Relaxed surfaces of Ba3AsGa3 (Imm2)

Miller indices refer to the conventional cell with roughly a = 4.4 Å, b = 5.0 Å, c = 20.3 Å. A slab's termination, or an adsorbate's site, needn't be the most stable one. Unless it was free, the lattice is the bulk crystal's, which may come from another functional.

A (001) slab (2 As, 6 Ba and 6 Ga atoms), relaxed in r2SCAN with the first 6 atoms held:
14
Lattice="4.4076 0 0 0 5.0637 0 0 0 32.9064" pbc="T T F"
Ga 0 2.532 12.774
Ga 2.204 2.532 14.049
Ba 0 0 15.109
Ba 2.204 2.532 17.797
As 0 0 18.647
Ga 2.204 0 20.175
Ba 0 0 7.903
As 2.204 2.532 8.713
Ga 0 2.532 10.255
Ba 2.204 0 11.376
Ba 0 2.532 21.277
Ga 2.204 0 22.677
Ga 0 0 23.924
Ba 2.204 2.532 25.065
